Relaxed crystal structures

BaCu2(BO3)2 (I-42m), relaxed in r2SCAN+U:
{"group": "I-42m", "cell": {"a": 9.081, "c": 7.283}, "sites": [["Ba", "4c", 0, 0.5, 0], ["Cu", "8i", 0.1144, 0.1144, 0.2799], ["B", "8i", 0.2954, 0.2954, 0.2388], ["O", "8i", 0.4007, 0.4007, 0.2078], ["O", "16j", 0.3258, 0.1473, 0.254]]}

Cu3O2 (I41/amd), relaxed in r2SCAN+U:
{"group": "I4_1/amd", "origin": 2, "cell": {"a": 6.46, "c": 11.187}, "sites": [["Cu", "8c", 0, 0, 0], ["Cu", "16h", 0, 0.0351, 0.6083], ["O", "16g", 0.2131, 0.4631, 0.875]]}

CuB2O4 (I41/amd), relaxed in r2SCAN+U:
{"group": "I4_1/amd", "origin": 2, "cell": {"a": 7.346, "c": 10.551}, "sites": [["Cu", "8c", 0, 0, 0], ["B", "16g", 0.3241, 0.5741, 0.875], ["O", "16g", 0.193, 0.443, 0.875], ["O", "16h", 0, 0.0184, 0.3588]]}

Cu3(BO3)2 (P21/c), relaxed in r2SCAN+U:
{"group": "P2_1/n", "cell": {"a": 4.532, "b": 5.403, "c": 8.465, "beta": 92.43}, "sites": [["Cu", "2a", 0, 0, 0], ["Cu", "4e", -0.0292, 0.494, 0.188], ["B", "4e", 0.532, 0.2532, 0.9673], ["O", "4e", 0.236, 0.3113, 0.9733], ["O", "4e", 0.6945, 0.1925, 0.1051], ["O", "4e", 0.6733, 0.2342, 0.8276]]}

BaCuO2 (Pnma), relaxed in r2SCAN+U:
{"group": "Pnma", "cell": {"a": 9.899, "b": 4.78, "c": 5.454}, "sites": [["Cu", "4a", 0, 0, 0], ["Ba", "4c", 0.3239, 0.25, 0.0085], ["O", "4c", 0.0655, 0.25, 0.2581], ["O", "4c", 0.8433, 0.25, 0.9858]]}

BaCu2O3 (P41212), relaxed in r2SCAN+U:
{"group": "P4_12_12", "cell": {"a": 5.696, "c": 10.238}, "sites": [["Ba", "4a", 0.7288, 0.7288, 0], ["Cu", "8b", 0.2536, 0.4142, 0.123], ["O", "4a", 0.1587, 0.1587, 0], ["O", "8b", 0.2655, 0.1654, 0.2513]]}

BaCuO2 (Pnma), relaxed in HSE06:
{"group": "Pnma", "cell": {"a": 9.89, "b": 4.845, "c": 5.419}, "sites": [["Cu", "4a", 0, 0, 0], ["Ba", "4c", 0.3235, 0.25, 0.013], ["O", "4c", 0.0646, 0.25, 0.2549], ["O", "4c", 0.8455, 0.25, 0.9792]]}
